Relaxed structures from a DFT study of a free-standing (-111) film of 6 cation layers cut from monoclinic (P21/c) Hf0.5Zr0.5O2; Hf and Zr in alternate planes, bare

They can include metastable forms, forms that only their symmetry keeps from distorting, and reference structures, such as a clean host or a free molecule. Many lattices were held, and may come from another functional. Learned potentials proposed many of the starting structures, and made any amorphous part.

A film (12 Hf, 48 O and 12 Zr atoms), relaxed in r2SCAN+rVV10:
72
Lattice="6.7262 0 0 3.2387 6.5365 0 0 0 32.2" pbc="T T F"
O 8.503 4.352 6.988
O 5.561 3.503 7.431
O 0.274 0.172 7.535
O 3.407 2.311 7.844
Zr 3.538 4.446 7.848
Hf 5.395 1.557 8.151
O 7.282 6.491 8.189
Zr 2.081 0.85 8.414
Hf 7.142 4.441 8.437
O 7.343 2.302 8.929
O 5.167 5.4 9.129
O 2.364 4.511 9.475
O 5.13 1.867 10.104
O 2.376 1.136 10.494
O 6.892 4.246 10.711
Zr 7.112 2.06 11.039
O 0.199 0.001 11.131
Hf 5.384 5.621 11.26
Zr 8.855 4.988 11.455
O 4.097 4.071 11.602
Hf 3.864 2.053 11.733
O 7.337 6.41 12.022
O 1.909 2.955 12.251
O 5.795 2.142 12.605
O 5.156 6.073 13.271
O 9.099 5.26 13.662
O 3.626 1.843 13.868
Zr 7.109 6.172 14.171
O 6.92 4.127 14.268
Hf 2.134 3.253 14.441
Zr 5.61 2.585 14.612
O 0.848 1.685 14.746
Hf 3.871 6.192 14.857
O 4.1 4.005 15.178
O 5.388 0.57 15.393
O 5.809 6.263 15.757
O 1.913 3.68 16.424
O 5.863 2.871 16.817
O 3.628 5.988 17.009
Zr 3.872 3.787 17.337
O 3.685 1.739 17.421
Hf 5.626 0.858 17.579
Zr 2.377 0.191 17.746
O 7.576 5.831 17.892
Hf 7.361 3.804 18.019
O 0.863 1.612 18.321
O 5.392 4.719 18.546
O 2.566 3.877 18.908
O 5.418 1.253 19.583
O 2.616 0.486 19.959
O 7.115 3.578 20.162
Zr 7.367 1.385 20.46
O 3.677 5.889 20.57
Hf 5.623 4.989 20.728
Zr 2.359 4.364 20.929
O 4.329 3.418 21.024
Hf 4.126 1.376 21.165
O 7.558 5.742 21.479
O 2.148 2.301 21.714
O 6.08 1.557 22.09
O 5.358 5.4 22.711
O 2.589 4.566 23.063
O 3.878 1.142 23.273
Hf 2.422 2.577 23.762
Zr 7.295 5.52 23.801
Zr 5.842 1.865 24.066
O 7.226 3.447 24.054
O 1.125 1.071 24.285
Hf 4.169 5.496 24.306
O 4.178 3.288 24.673
O 8.934 6.448 24.785
O 5.933 5.58 25.212
